Relaxed surfaces of Nd5Ir2Bi (I4/mcm)

Miller indices refer to the conventional cell with roughly a = 8.1 Å, c = 13.8 Å. A slab's termination, or an adsorbate's site, needn't be the most stable one. Unless it was free, the lattice is the bulk crystal's, which may come from another functional.

A (001) slab (4 Bi, 8 Ir and 20 Nd atoms, net moment 2.6 μB), relaxed in r2SCAN with the first 16 atoms held:
32
Lattice="8.062 0 0 0 8.062 0 0 0 27.817" pbc="T T F"
Nd 0 0 11.247
Ir 2.893 1.137 11.247
Ir 6.924 2.893 11.247
Nd 4.031 4.031 11.247
Ir 1.137 5.168 11.247
Ir 5.168 6.924 11.247
Nd 5.297 1.266 13.083
Nd 1.266 2.765 13.083
Nd 6.796 5.297 13.083
Nd 2.765 6.796 13.083
Bi 0 0 14.734
Bi 4.031 4.031 14.734
Nd 2.765 1.266 16.385
Nd 6.796 2.765 16.385
Nd 1.266 5.297 16.385
Nd 5.297 6.796 16.385
Bi 0 0 7.923
Bi 4.031 4.031 7.923
Nd 5.405 1.374 9.342
Nd 1.374 2.657 9.342
Nd 6.688 5.405 9.342
Nd 2.657 6.688 9.342
Nd 0 0 18.13
Nd 4.031 4.031 18.13
Ir 5.177 1.146 18.314
Ir 1.146 2.885 18.314
Ir 6.916 5.177 18.314
Ir 2.885 6.916 18.314
Nd 2.754 1.277 20.009
Nd 6.785 2.754 20.009
Nd 1.277 5.308 20.009
Nd 5.308 6.785 20.009

A (001) slab (8 Bi, 16 Ir and 40 Nd atoms, net moment 4.2 μB), relaxed in r2SCAN:
64
Lattice="8.062 0 0 0 16.1239 0 0 0 29.4682" pbc="T T F"
Bi 3.996 12.118 7.872
Bi 8.027 16.099 7.872
Nd 6.634 13.478 9.302
Nd 2.603 14.739 9.302
Nd 5.376 1.211 9.412
Nd 1.238 2.602 9.41
Nd 5.269 9.491 9.41
Nd 1.345 10.882 9.412
Nd 6.789 5.29 9.46
Nd 2.758 6.803 9.46
Ir 1.132 5.174 11.137
Ir 5.163 6.919 11.137
Ir 2.922 1.151 11.215
Ir 6.889 2.932 11.181
Ir 2.858 9.161 11.181
Ir 6.953 10.942 11.215
Nd 3.998 4.006 11.296
Nd 8.029 8.087 11.296
Nd 4.036 12.169 11.271
Ir 1.125 13.199 11.257
Ir 5.156 15.018 11.257
Nd 0.005 16.048 11.271
Nd 5.34 1.289 13.082
Nd 1.23 2.758 13.052
Nd 6.769 5.307 13.065
Nd 2.738 6.786 13.065
Nd 5.261 9.335 13.052
Nd 1.309 10.804 13.082
Nd 6.806 13.323 13.077
Nd 2.775 14.894 13.077
Bi 0 0.01 14.734
Bi 4.031 4.04 14.734
Bi 0 8.053 14.734
Bi 4.031 12.083 14.734
Nd 2.722 1.289 16.386
Nd 6.832 2.758 16.417
Nd 1.293 5.307 16.403
Nd 5.324 6.786 16.403
Nd 2.801 9.335 16.417
Nd 6.753 10.804 16.386
Nd 1.256 13.323 16.391
Nd 5.287 14.894 16.391
Nd 4.064 4.006 18.172
Nd 0.033 8.087 18.172
Nd 4.026 12.169 18.197
Ir 6.936 13.199 18.211
Ir 2.905 15.018 18.211
Nd 8.057 16.048 18.197
Ir 5.14 1.151 18.253
Ir 1.172 2.932 18.287
Ir 6.93 5.174 18.331
Ir 2.899 6.919 18.331
Ir 5.203 9.161 18.287
Ir 1.109 10.942 18.253
Nd 1.273 5.29 20.008
Nd 5.304 6.803 20.008
Nd 2.686 1.211 20.056
Nd 6.824 2.602 20.058
Nd 2.793 9.491 20.058
Nd 6.717 10.882 20.056
Nd 1.428 13.478 20.166
Nd 5.459 14.739 20.166
Bi 4.066 12.118 21.597
Bi 0.035 16.099 21.597
